Relaxed surfaces of Sb2CrO6 (C2/c)

Miller indices refer to the conventional cell with roughly a = 32.6 Å, b = 4.7 Å, c = 5.5 Å, beta = 102.5°. A slab's termination, or an adsorbate's site, needn't be the most stable one. Unless it was free, the lattice is the bulk crystal's, which may come from another functional.

A (100) slab (4 Cr, 24 O and 8 Sb atoms), relaxed in r2SCAN+U:
36
Lattice="4.6807 0 0 0 5.538 0 0 0 30.3626" pbc="T T F"
Sb 1.271 1.22 7.628
O 1.952 5.078 8.327
O 2.684 2.26 8.376
O 0.234 1.058 9.354
O 4.525 3.775 9.368
Sb 3.543 2.313 10.134
Sb 1.169 4.963 10.137
O 2.613 0.649 10.85
O 2.124 3.42 10.919
O 4.421 2.115 11.874
O 0.295 4.906 11.885
Cr 3.509 0.519 12.639
Cr 1.178 3.285 12.669
O 2.061 1.676 13.44
O 2.625 4.444 13.441
O 4.414 0.408 14.414
O 0.267 3.176 14.419
Sb 1.17 1.571 15.181
Sb 3.511 4.34 15.181
O 2.607 2.735 15.947
O 2.073 5.505 15.942
O 0.279 1.467 16.921
O 4.396 4.237 16.92
Cr 3.512 2.624 17.722
Cr 1.163 5.396 17.692
O 2.6 1.028 18.487
O 2.045 3.775 18.476
O 0.216 5.261 19.443
O 4.408 2.493 19.511
Sb 3.478 0.829 20.227
Sb 1.171 3.717 20.224
O 2.106 2.085 21.008
O 2.496 4.905 20.993
O 4.337 0.882 21.985
O 0.388 3.602 22.034
Sb 1.069 1.922 22.734

A (51-1) slab (16 Cr, 96 O and 32 Sb atoms), relaxed in r2SCAN+U:
144
Lattice="7.2511 0 0 2.7026 17.5037 0 0 0 26.8582" pbc="T T F"
O 2.167 10.564 6.962
O 3.825 14.585 7.096
O 2.716 17.412 7.132
O 5.903 2.491 7.24
O 4.584 5.211 7.202
O 3.321 7.8 7.17
Sb 8.555 11.995 8.009
O 6.831 11.054 8.075
O 6.391 14.111 8.135
Sb 2.748 9.23 8.247
Sb 4.653 13.238 8.217
O 8.716 15.123 8.276
Sb 3.223 16.017 8.292
O 4.685 0.279 8.411
Cr 6.549 1.143 8.403
O 1.146 1.974 8.448
Sb 5.247 3.868 8.367
O 7.136 4.696 8.428
Cr 3.981 6.51 8.423
O 5.844 7.382 8.367
O 8.078 8.468 8.372
O 4.52 10.074 8.436
O 5.182 16.69 8.423
O 3.389 2.965 8.451
O 2.125 5.697 8.458
Sb 6.246 9.279 8.571
Sb 7.014 15.881 8.607
Cr 2.91 1.085 8.678
Sb 1.638 3.835 8.671
Cr 7.61 6.575 8.662
O 2.079 10.821 9.503
O 3.917 14.489 9.665
O 2.667 17.215 9.75
O 5.887 2.498 9.77
O 4.63 5.141 9.779
O 3.255 7.974 9.76
O 6.369 9.281 10.477
O 8.173 13.003 10.538
O 6.972 15.79 10.532
O 2.897 1.077 10.578
O 1.601 3.796 10.601
O 7.525 6.521 10.558
Sb 9.004 11.413 11.515
O 3.495 12.479 11.622
Sb 5.876 2.428 11.72
Sb 3.205 7.937 11.736
O 5.764 13.63 11.677
Sb 4.002 14.422 11.705
O 9.418 15.2 11.738
Cr 9.894 17.156 11.715
O 5.387 0.525 11.762
O 0.446 1.582 11.801
O 4.054 3.253 11.804
O 6.379 4.316 11.844
Cr 4.573 5.181 11.753
O 2.763 6.016 11.757
O 5.076 7.137 11.765
Sb 6.899 7.928 11.804
O 1.423 8.689 11.838
O 3.711 9.857 11.826
Sb 7.589 14.358 11.839
O 4.458 16.316 11.752
Cr 6.286 17.148 11.828
Sb 2.257 2.411 11.899
Cr 0.941 5.17 11.875
Sb 5.275 11.074 11.858
O 6.286 9.388 13.006
O 2.907 1.002 13.106
O 1.597 3.776 13.117
O 7.488 6.552 13.134
O 8.159 13.005 13.128
O 6.951 15.754 13.055
O 5.839 2.392 13.749
O 3.289 7.892 13.727
O 3.961 14.345 13.72
O 9.852 17.122 13.738
O 4.498 5.143 13.799
O 5.163 11.509 13.847
Sb 6.489 0.982 14.955
Cr 5.163 3.749 15.026
Sb 3.86 6.539 15.014
Sb 6.174 9.823 14.996
O 7.737 11.04 15.029
O 2.775 12.208 15.015
Sb 4.55 12.969 15.049
Cr 3.257 15.728 14.979
O 5.07 16.581 15.01
O 4.692 0.14 15.05
Sb 2.871 0.965 15.134
O 1.05 1.811 15.053
O 3.36 2.868 15.093
Cr 1.555 3.741 15.139
O 6.991 4.581 15.102
O 2.031 5.697 15.116
Sb 7.447 6.476 15.148
Sb 8.244 12.96 15.118
O 6.373 13.76 15.09
O 8.686 14.881 15.097
Cr 6.876 15.717 15.101
O 5.685 7.268 15.177
O 7.954 8.418 15.232
Sb 2.446 9.484 15.339
O 5.85 2.316 16.277
O 4.477 5.107 16.322
O 3.276 7.894 16.316
O 3.924 14.376 16.296
O 9.848 17.101 16.253
O 5.078 11.615 16.376
O 2.859 0.895 17.084
O 1.531 3.682 17.105
O 8.196 12.924 17.094
O 6.819 15.756 17.076
O 7.532 6.408 17.189
O 2.121 10.077 17.35
Cr 5.837 2.309 18.176
Sb 4.435 5.016 18.247
Cr 3.839 14.322 18.192
Sb 9.811 17.062 18.182
Sb 5.203 11.618 18.282
O 5.358 0.428 18.403
O 0.35 1.42 18.406
O 4.062 3.114 18.444
O 6.268 4.207 18.431
O 6.929 10.823 18.415
Cr 7.468 14.387 18.431
O 9.324 15.201 18.397
O 4.313 16.201 18.426
Cr 2.198 2.251 18.451
O 3.371 12.43 18.483
O 5.605 13.515 18.486
Sb 6.202 17.029 18.487
Sb 0.975 4.88 18.562
O 2.734 5.774 18.578
Sb 6.796 7.659 18.637
Sb 8.701 11.667 18.606
O 5.059 6.786 18.719
Sb 2.894 8.903 18.846
O 4.618 9.844 18.782
O 2.843 0.903 19.614
O 1.482 3.485 19.722
O 8.128 13.096 19.684
O 6.865 15.686 19.652
O 7.625 6.312 19.758
O 2.03 10.333 19.891

A (31-1) slab (12 Cr, 72 O and 24 Sb atoms), relaxed in r2SCAN+U:
108
Lattice="7.2511 0 0 -0.3189 16.4245 0 0 0 26.7015" pbc="T T F"
O 5.259 13.041 6.989
Sb 4.358 14.628 7.686
O 6.389 10.422 7.787
O 2.64 13.706 7.859
O 0.382 7.845 8.327
Sb 5.799 12.033 8.566
O 0.302 12.923 8.626
O 3.867 11.284 8.781
Sb 2.031 12.144 8.782
O 1.698 5.167 8.922
O 1.63 10.242 9.013
Cr 7.025 9.373 9.253
O 3.052 2.543 9.396
O 5.164 8.572 9.395
Cr 3.397 9.492 9.413
O 5.066 13.838 9.418
O 2.92 7.591 9.578
Sb 1.041 6.753 9.743
O 6.42 5.872 9.938
Sb 4.67 6.778 9.94
O 3.87 16.199 9.93
O 4.183 4.903 10.149
Cr 2.34 4.061 10.337
O 6.264 11.085 10.301
O 0.468 3.222 10.459
Cr 5.944 4.075 10.52
O 5.517 2.146 10.677
O 2.193 12.564 10.655
Sb 3.575 1.431 10.847
O 0.407 8.289 10.848
O 1.765 0.579 10.948
Sb 0.064 1.412 11.054
O 6.436 15.94 11.117
O 3.315 9.833 11.277
Sb 4.664 14.938 11.258
O 1.666 5.693 11.397
Sb 1.029 14.506 11.693
O 4.639 7.149 11.844
O 2.982 2.954 11.951
O 6.739 13.336 11.976
Sb 2.675 11.471 12.197
O 4.453 12.207 12.232
Sb 6.238 11.445 12.259
O 4.206 0.337 12.438
O 5.927 4.446 12.379
O 0.869 10.67 12.369
O 5.79 9.557 12.606
Cr 0.361 8.744 12.786
Cr 3.968 8.745 12.797
O 0.053 1.751 12.947
O 2.171 7.903 13.001
O 2.062 13.118 13.137
O 7.067 6.853 13.195
Sb 1.654 6.034 13.349
Sb 5.28 6.034 13.349
O 3.493 5.216 13.504
O 0.928 15.376 13.562
O 1.138 4.166 13.698
O 3.256 10.318 13.752
Cr 2.948 3.325 13.913
Cr 6.592 3.324 13.902
O 4.77 2.512 14.093
O 2.44 1.399 14.33
O 4.633 7.623 14.32
O 6.353 11.732 14.26
Sb 4.323 0.624 14.44
Sb 0.634 0.597 14.502
O 5.788 16.287 14.467
O 0.327 9.115 14.748
O 3.502 15.158 14.723
O 5.921 4.92 14.855
Sb 1.962 13.988 15.006
O 1.643 6.376 15.302
O -0.006 2.236 15.422
Sb 5.577 13.556 15.441
Sb 3.245 10.657 15.645
O 3.805 12.553 15.581
O 1.544 11.49 15.751
O 2.902 3.779 15.851
Sb 6.985 10.638 15.852
O 5.043 9.923 16.022
O 0.797 15.93 16.044
Cr 4.616 7.994 16.179
O 2.841 8.847 16.24
O 4.296 0.985 16.398
Cr 0.969 8.008 16.362
O 6.377 7.166 16.55
Sb 5.89 5.29 16.759
O 4.14 6.197 16.761
O 6.371 12.295 16.769
Sb 2.268 5.316 16.956
O 0.389 4.478 17.121
Cr 7.163 2.577 17.286
O 5.396 3.497 17.304
O 0.256 9.526 17.303
O 5.176 14.655 17.281
Cr 3.535 2.696 17.446
O 1.679 1.827 17.686
O 1.611 6.902 17.776
O 6.693 0.785 17.919
Sb 0.959 16.349 17.917
Sb 4.761 0.036 18.133
O 2.688 15.57 18.073
O 2.927 4.224 18.372
O 0.351 14.787 18.839
O 4.17 1.647 18.912
Sb 5.883 13.865 19.013
O 4.983 15.452 19.71

A (31-1) slab (20 Cr, 120 O and 40 Sb atoms), relaxed in r2SCAN+U:
180
Lattice="7.2511 0 0 -0.3189 16.4245 0 0 0 33.7024" pbc="T T F"
O 5.23 13.027 6.943
Sb 4.349 14.625 7.642
O 6.369 10.392 7.747
O 2.637 13.714 7.872
O 0.379 7.834 8.312
Sb 5.795 12.016 8.506
O 0.298 12.899 8.542
O 3.868 11.288 8.78
Sb 2.027 12.137 8.775
O 1.694 5.161 8.918
O 1.633 10.231 8.983
Cr 7.024 9.368 9.227
O 3.052 2.548 9.401
O 5.166 8.573 9.409
Cr 3.398 9.491 9.421
O 5.088 13.852 9.369
O 2.923 7.589 9.578
Sb 1.044 6.753 9.728
O 3.876 16.218 9.907
O 6.427 5.888 9.972
Sb 4.673 6.789 9.983
O 4.19 4.911 10.154
O 6.28 11.084 10.244
Cr 2.348 4.069 10.337
O 0.477 3.24 10.497
Cr 5.949 4.095 10.563
O 2.149 12.543 10.649
O 5.524 2.163 10.691
Sb 3.589 1.44 10.845
O 0.42 8.3 10.835
O 1.779 0.602 10.982
Sb 0.07 1.428 11.079
O 6.447 15.954 11.079
Sb 4.689 14.923 11.189
O 3.302 9.828 11.284
O 1.683 5.703 11.385
Sb 1.035 14.522 11.667
O 4.623 7.15 11.879
O 6.731 13.35 11.905
O 3.004 2.973 11.956
O 4.443 12.222 12.146
Sb 2.669 11.464 12.209
Sb 6.224 11.451 12.185
O 4.239 0.346 12.43
O 5.914 4.474 12.421
O 0.851 10.675 12.363
O 5.789 9.566 12.576
Cr 0.352 8.746 12.757
Cr 3.964 8.76 12.841
O 0.032 1.747 12.973
O 2.156 7.916 13.02
O 2.041 13.15 13.091
O 7.077 6.864 13.184
Sb 1.652 6.046 13.322
Sb 5.278 6.064 13.422
O 0.907 15.408 13.544
O 3.476 5.232 13.552
O 1.152 4.186 13.717
O 3.254 10.363 13.776
Cr 2.958 3.334 13.895
Cr 6.597 3.345 13.947
O 4.773 2.529 14.113
O 6.305 11.778 14.159
O 2.463 1.414 14.298
O 4.63 7.65 14.341
Sb 4.323 0.645 14.407
Sb 0.648 0.631 14.547
O 5.783 16.302 14.547
O 3.517 15.148 14.706
O 0.278 9.101 14.774
O 5.937 4.936 14.895
Sb 1.904 13.97 14.962
Sb 5.383 13.754 15.186
O 1.6 6.405 15.314
O 0.014 2.253 15.442
O 3.711 12.626 15.396
O 1.44 11.497 15.609
Sb 3.203 10.699 15.738
Sb 6.897 10.701 15.686
O 2.902 3.731 15.893
O 5.056 9.937 15.904
O 0.913 15.969 16.039
O 2.767 8.829 16.101
Cr 0.942 8.011 16.303
Cr 4.574 8.021 16.3
O 4.267 0.97 16.406
O 6.374 7.166 16.49
O 6.283 12.397 16.621
O 4.08 6.129 16.652
Sb 2.257 5.31 16.851
Sb 5.883 5.31 16.851
O 0.434 4.49 17.051
O 5.163 14.647 17.081
O 5.392 3.453 17.213
O 0.246 9.649 17.296
Cr 3.572 2.608 17.399
Cr 7.191 2.598 17.402
O 1.747 1.79 17.602
O 3.282 11.075 17.664
O 6.709 0.682 17.798
O 1.612 6.889 17.809
Sb 0.992 16.344 17.965
Sb 4.549 16.343 18.016
O 2.755 15.547 18.093
O 4.5 8.367 18.26
O 0.484 14.418 18.306
O 2.914 4.215 18.388
Sb 6.064 13.29 18.516
Sb 2.291 13.075 18.74
O 5.828 5.683 18.807
O 4.236 1.518 18.929
O 0.678 11.896 18.996
Sb 3.866 9.988 19.155
O 5.663 10.742 19.156
Sb 0.191 9.974 19.296
O 7.135 2.97 19.361
O 2.05 9.206 19.404
O 5.141 15.265 19.544
O 6.992 8.091 19.59
Cr 1.556 7.286 19.807
Cr 5.168 7.274 19.755
O 1.26 0.256 19.926
O 3.362 6.433 19.985
O 1.038 5.387 20.15
O 3.288 11.636 20.159
Sb 6.487 4.556 20.281
Sb 2.862 4.574 20.38
O 4.688 3.755 20.518
O 2.154 13.894 20.611
O 2.358 2.704 20.683
O 4.482 8.872 20.729
Cr 0.55 1.859 20.861
Cr 4.162 1.873 20.945
O 5.977 1.053 21.126
O 5.851 6.146 21.282
O 0.275 10.274 21.272
O 3.344 16.369 21.339
Sb 1.526 15.58 21.493
Sb 5.222 15.593 21.517
O -0.248 14.822 21.557
O 1.51 7.646 21.747
O 7.142 3.47 21.823
O 4.715 13.694 21.797
Sb 3.161 12.521 22.035
O 2.831 4.916 22.317
O 1.213 0.791 22.418
Sb 6.757 12.121 22.514
Sb 4.444 9.192 22.623
O 4.999 11.09 22.624
O 2.735 10.018 22.721
O 4.094 2.319 22.868
Sb 0.925 9.18 22.857
O 6.241 8.456 23.011
Cr 5.816 6.524 23.139
O 2.046 14.501 23.053
O 4.037 7.38 23.206
Cr 2.166 6.551 23.365
O 0.324 5.709 23.548
O 5.166 15.96 23.458
Sb 7.092 3.831 23.72
O 5.338 4.731 23.731
O 0.32 10.826 23.795
Sb 3.47 3.866 23.974
O 1.59 3.03 24.125
Cr 1.116 1.129 24.281
O 6.599 2.046 24.293
O 1.462 8.071 24.302
O 6.358 13.192 24.333
Cr 4.741 1.251 24.476
O 2.881 0.388 24.719
O 2.819 5.459 24.784
Sb 2.168 14.907 24.928
O 0.327 15.756 24.922
O 3.897 14.146 25.162
Sb 5.651 15.028 25.197
O 4.135 2.786 25.391
O 1.558 13.331 25.83
O 5.396 0.228 25.956
Sb -0.154 12.419 26.06
O 6.217 14.017 26.759

A (110) slab (12 Cr, 72 O and 24 Sb atoms, net moment 2 μB), relaxed in r2SCAN+U with the first 49 atoms held:
108
Lattice="5.538 0 0 -2.3955 16.2519 0 0 0 29.1637" pbc="T T F"
O 2.146 4.761 11.626
Cr 2.621 10.624 11.603
O 1.05 2.204 11.772
Sb 0.873 13.117 11.917
O 0.421 7.251 12.001
O -0.623 4.675 12.212
O -1.293 9.727 12.35
Sb -1.011 16.062 12.54
O 3.19 7.17 12.562
Sb 5.039 2.81 12.782
O 2.491 12.273 12.76
O 1.476 9.642 12.932
O 0.799 14.818 13.017
Cr 3.29 5.289 13.191
O -0.278 12.2 13.266
O 5.113 0.866 13.351
Sb 1.571 7.789 13.548
O -1.97 14.712 13.745
O 3.421 3.378 13.83
Cr -0.148 10.289 13.905
O 2.344 0.76 14.079
O 1.666 5.936 14.164
O 0.652 3.304 14.336
Sb 3.642 12.768 14.314
O -0.047 8.408 14.534
Sb 1.758 15.768 14.556
O 4.435 5.851 14.746
O 3.766 10.903 14.884
O 2.722 8.327 15.095
Sb 2.27 2.461 15.179
O 2.092 13.374 15.324
Cr 0.521 4.954 15.493
O 0.997 10.817 15.47
O -0.677 13.312 15.753
Sb 4.34 7.452 15.864
O 3.819 1.592 15.975
Cr 2.621 9.95 16.235
O 2.146 4.087 16.257
O 1.05 1.53 16.404
Sb 0.873 12.443 16.549
O 0.421 6.577 16.633
O 4.915 4.001 16.844
O -1.293 9.053 16.982
O 3.19 6.495 17.194
Sb -1.011 15.388 17.172
Sb 5.039 2.136 17.414
O 2.491 11.599 17.392
O 1.476 8.968 17.564
O 0.799 14.144 17.649
O 0.988 2.873 7.095
O 4.696 5.295 7.499
Sb 1.267 0.728 7.678
O 3.063 7.739 7.863
O 0.581 15.856 7.923
Sb -0.408 3.564 8.177
O 1.264 10.224 8.221
O -0.471 12.686 8.505
O 4.942 1.58 8.595
Cr 3.315 6.01 8.644
Sb 1.641 8.483 8.915
O -2.141 15.284 8.861
O 3.376 4.006 9.144
Cr -0.133 10.983 9.348
O 2.141 1.503 9.376
Sb 3.934 0.079 9.526
O 1.57 6.581 9.501
Sb -1.81 13.459 9.643
O 0.639 4.009 9.755
O -0.104 9.02 9.863
O 4.393 6.488 10.156
O 3.693 11.545 10.248
Sb 2.283 3.111 10.543
O 2.704 8.99 10.492
O 2.056 13.942 10.563
Cr 0.522 5.623 10.88
O 0.951 11.448 10.874
O -0.666 13.995 11.108
Sb -1.191 8.127 11.235
O 3.811 2.228 11.353
Cr 3.278 4.61 17.782
O -0.293 11.502 17.89
O 5.011 0.236 18.032
Sb 1.572 7.11 18.154
O 3.396 2.741 18.426
O -1.966 14.079 18.373
Cr -0.118 9.614 18.494
O 1.63 5.233 18.743
O 2.202 0.08 18.797
O 0.597 2.558 19.027
Sb 3.66 12.213 18.95
O -0.084 7.7 19.075
Sb 1.609 15.311 19.346
O 4.344 5.1 19.383
O 3.806 10.222 19.514
Sb 2.348 1.878 19.816
O 2.626 7.55 19.801
O 1.058 10.005 20.045
Cr 0.565 4.328 20.054
O 2.14 12.583 20.087
O -0.642 12.607 20.389
Sb 4.454 6.741 20.453
O 3.696 0.871 20.651
Cr 2.807 9.293 20.683
O 1.938 3.348 20.959
Sb 0.846 11.628 21.201
O 0.311 5.748 21.298
O 4.19 8.274 21.534
O 2.609 10.154 22.037

A (40-1) slab (12 Cr, 72 O and 24 Sb atoms, net moment 1.3 μB), relaxed in r2SCAN+U with the first 54 atoms held:
108
Lattice="4.6807 0 0 2.3403 17.9329 0 0 0 30.1879" pbc="T T F"
O 1.973 12.255 11.432
Sb 3.511 2.059 11.564
O 2.708 9.795 11.697
O 2.085 15.295 11.819
Cr 3.504 5.084 11.989
O 4.464 13.811 12.107
O 4.387 0.451 12.251
Sb 3.552 8.111 12.446
O 4.385 16.802 12.497
O 4.397 3.452 12.682
Sb 3.359 11.638 12.806
O 2.057 1.891 12.93
O 4.385 6.474 13.115
Sb 3.552 15.165 13.166
O 2.046 4.891 13.361
O 4.464 9.464 13.505
Cr 1.163 0.259 13.623
O 2.085 7.98 13.793
O 2.708 13.48 13.915
Sb 1.17 3.284 14.048
O 1.973 11.02 14.18
O 2.596 16.52 14.302
Cr 1.177 6.309 14.472
O 4.898 15.036 14.59
O 0.294 1.676 14.735
Sb 5.81 9.336 14.929
O 2.637 0.094 14.981
O 4.964 4.677 15.165
Sb 6.002 12.863 15.289
O 2.624 3.116 15.413
O 4.977 7.699 15.598
Sb 5.81 16.39 15.65
O 2.634 6.116 15.844
O 4.898 10.689 15.989
Cr 3.518 1.484 16.107
O 2.596 9.205 16.277
O 1.973 14.705 16.398
Sb 3.511 4.509 16.531
O 2.708 12.245 16.663
O 6.766 17.745 16.785
Cr 3.504 7.534 16.955
O 4.464 16.261 17.073
O 4.387 2.901 17.218
Sb 3.552 10.561 17.412
O 2.044 1.319 17.464
O 4.397 5.902 17.649
Sb 3.359 14.088 17.773
O 2.057 4.341 17.897
O 4.385 8.924 18.081
Sb 3.552 17.615 18.133
O 2.046 7.341 18.327
O 4.464 11.914 18.472
Cr 1.163 2.709 18.59
O 2.085 10.43 18.76
O 4.48 11.108 7.305
O 4.16 14.278 7.468
Sb 3.381 9.203 7.728
O 4.209 17.351 7.891
Sb 3.679 12.592 8.258
O 1.824 2.5 8.362
O 4.653 7.823 8.367
Cr 3.567 15.712 8.696
O 1.87 5.49 8.763
O 2.58 11.02 8.88
Sb 1.238 0.805 9.065
O 2.513 14.026 9.275
O 2.227 8.602 9.373
Cr 1.255 3.922 9.578
O 4.849 12.558 9.746
O 2.531 17.172 9.718
Sb 1.098 6.948 9.811
O 4.962 15.559 10.016
O 4.858 2.244 10.136
Sb 5.992 10.27 10.313
O 2.591 0.662 10.477
O 4.854 5.28 10.534
Sb 5.839 13.91 10.705
O 2.581 3.668 10.895
O 4.97 8.218 11.084
Cr 5.853 16.963 11.139
O 2.576 6.734 11.312
O 2.676 16.008 18.913
Sb 1.17 5.725 18.978
O 1.954 13.458 19.09
O 0.219 1.096 19.188
Cr 1.181 8.755 19.405
O 4.931 4.136 19.681
O 4.817 17.577 19.653
Sb 5.865 11.859 19.866
O 2.505 2.539 20.011
O 4.918 7.116 20.045
O 2.505 5.557 20.434
Sb 6.16 15.616 20.547
Sb 3.571 0.971 20.601
O 5.024 10.129 20.581
O 2.52 8.522 20.932
Cr 3.566 3.891 21.017
O 2.724 11.549 21.083
O 5.11 12.897 21.331
Sb 3.605 6.883 21.467
O 2.974 14.718 21.504
O 6.634 17.352 21.477
O 4.216 2.312 21.813
Cr 3.679 9.802 21.765
O 4.187 5.26 22.254
Sb 3.409 13.025 22.323
O 4.411 8.258 22.511
O 3.719 10.589 23.155

A (11-2) slab (20 Cr, 120 O and 40 Sb atoms, net moment 2 μB), relaxed in r2SCAN+U with the first 71 atoms held:
180
Lattice="10.8768 0 0 3.6143 16.1536 0 0 0 26.1598" pbc="T T F"
Sb 5.622 3.227 10.918
O 4.02 6.528 10.856
O 12.257 7.525 10.877
Sb 3.217 8.3 11.055
O 5.054 9.075 11.233
Sb 11.688 13.373 11.192
O 2.415 10.072 11.254
O 10.004 9.102 11.521
Sb 3.252 0.272 11.571
O 4.934 1.44 11.582
O 2.131 2.546 11.634
Cr 11.539 5.813 11.582
O 7.347 10.1 11.552
Cr 9.184 10.899 11.722
O 7.196 2.567 11.853
O 11.035 11.666 11.885
O 8.336 12.723 11.902
O 9.739 1.475 11.955
Sb 8.976 3.343 12.146
Sb 6.641 8.412 12.241
O 5.087 11.694 12.186
O 13.335 12.747 12.161
O 10.824 4.076 12.322
O 8.196 5.129 12.297
Sb 4.307 13.48 12.336
O 3.543 15.348 12.528
O 4.946 4.1 12.581
O 2.248 5.157 12.597
O 6.086 14.256 12.629
Cr 4.098 5.924 12.761
O 11.151 14.277 12.849
Sb 6.416 0.398 12.911
O 5.935 6.723 12.93
Cr 12.62 11.01 12.901
O 8.348 15.384 12.901
O 3.278 7.721 12.962
O 10.868 6.751 13.228
O 8.228 7.748 13.25
Sb 1.594 3.451 13.291
Sb 10.065 8.523 13.428
O 11.902 9.298 13.606
O 9.263 10.295 13.627
Sb 7.66 13.596 13.565
Sb 10.101 0.495 13.944
O 5.976 9.325 13.894
O 3.318 10.323 13.925
O 0.905 1.663 13.954
O 8.98 2.769 14.006
Cr 7.51 6.036 13.954
Cr 5.156 11.122 14.095
O 3.168 2.79 14.226
O 5.711 1.698 14.327
O 7.006 11.889 14.258
O 4.308 12.946 14.274
Sb 4.947 3.566 14.519
O 9.306 12.971 14.533
Sb 2.613 8.635 14.614
O 11.935 11.918 14.558
O 6.796 4.299 14.695
O 4.167 5.352 14.67
Sb 11.155 13.704 14.709
O 10.391 15.572 14.901
O 11.794 4.324 14.954
O 9.096 5.38 14.97
O 12.934 14.48 15.002
Cr 10.946 6.147 15.134
O 7.122 14.5 15.222
Sb 2.387 0.621 15.284
O 1.907 6.947 15.303
Cr 8.592 11.233 15.274
O 4.32 15.607 15.274
O 6.595 1.271 6.869
O 9.279 10.28 6.894
O 11.823 14.711 7.267
O 8.206 3.594 7.39
O 13.134 11.17 7.447
O 5.238 4.451 7.453
Sb 3.727 7.912 7.493
Sb 6.408 3.018 7.611
O 10.588 4.55 7.707
Sb 12.404 12.924 7.72
O 3.352 13.67 7.696
O 10.583 12.253 7.795
O 2.209 3.806 7.947
O 5.638 14.716 8.031
O 3.101 6.189 8.139
O 8.322 13.922 8.106
Cr 1.249 5.359 8.217
Sb 7.324 15.676 8.155
O 11.479 7.076 8.297
O 5.412 7.234 8.331
Cr 9.896 10.666 8.271
Sb 11.006 16.141 8.413
O 8.032 6.399 8.504
Sb 9.684 3.088 8.556
O 9 1.213 8.69
Sb 7.226 8.084 8.823
O 6.407 9.769 8.808
O 9.092 8.883 8.948
Sb 4.804 13.203 8.862
O 11.373 9.854 9.049
O 3.161 8.866 9.125
Cr 4.685 5.521 9.151
O 6.197 2.212 9.325
Cr 13.254 10.674 9.326
O 11.23 2.275 9.36
O 4.242 11.415 9.421
O 2.912 1.195 9.57
O 12.555 12.503 9.633
Sb 2.169 3.016 9.729
O 9.016 11.422 9.732
O 6.489 12.495 9.725
Sb 10.68 8.083 9.797
Sb 8.362 13.274 9.924
O 3.996 3.845 9.973
O 1.298 4.838 10
O 6.304 4.879 10.105
O 8.962 3.874 10.173
O 10.143 13.982 10.203
O 7.594 15.142 10.156
Cr 8.118 5.712 10.38
Cr 5.8 10.764 10.504
O 4.284 14.095 10.476
O 12.392 15.119 10.463
Sb 10.414 0.077 10.573
O 9.939 6.465 10.592
O 7.257 7.455 10.657
O 10.115 7.97 15.398
O 6.861 6.952 15.52
O 4.174 7.987 15.629
Sb 8.447 3.688 15.743
Sb 6.033 8.724 15.864
O 7.874 9.546 15.947
O 5.218 10.531 15.981
Sb 3.597 13.912 16.032
O 12.798 9.584 16.174
O 10.179 10.603 16.232
Sb 6.049 0.733 16.318
O 7.89 1.701 16.367
O 5.057 2.998 16.397
Cr 3.446 6.293 16.363
Cr 11.983 11.346 16.48
O 10.075 2.919 16.569
O 1.661 1.852 16.705
O 11.152 13.174 16.672
O 2.912 12.222 16.766
O 7.852 12.154 16.827
Sb 0.963 3.718 16.902
O 11.024 5.526 17.03
O 5.198 13.256 17.036
O 2.782 4.535 17.119
Sb 9.411 9.041 17.108
Sb 7.091 14.01 17.134
O 5.033 5.654 17.241
O 7.817 4.59 17.312
Cr 6.849 6.32 17.324
O 8.934 14.709 17.287
O 6.367 15.836 17.295
O 13.788 15.195 17.451
O 6.157 8.08 17.646
Cr 4.509 11.332 17.554
Sb 9.189 0.707 17.802
O 8.657 7.251 17.76
O 11.098 15.831 17.897
O 2.622 7.223 17.996
Sb 2.111 9.033 18.046
Sb 4.527 3.918 18.064
O 10.927 8.18 18.159
Cr 10.191 6.484 18.297
O 11.923 10.622 18.3
Sb 10.409 13.998 18.302
O 3.732 9.912 18.473
Cr 7.553 11.475 18.536
O 8.755 10.126 18.597
Sb 2.026 1.362 18.726
O 3.74 2.2 18.653
O 0.976 3.151 18.743
O 6.007 10.918 18.673
O 7.408 13.255 18.953
O 5.589 4.161 19.517
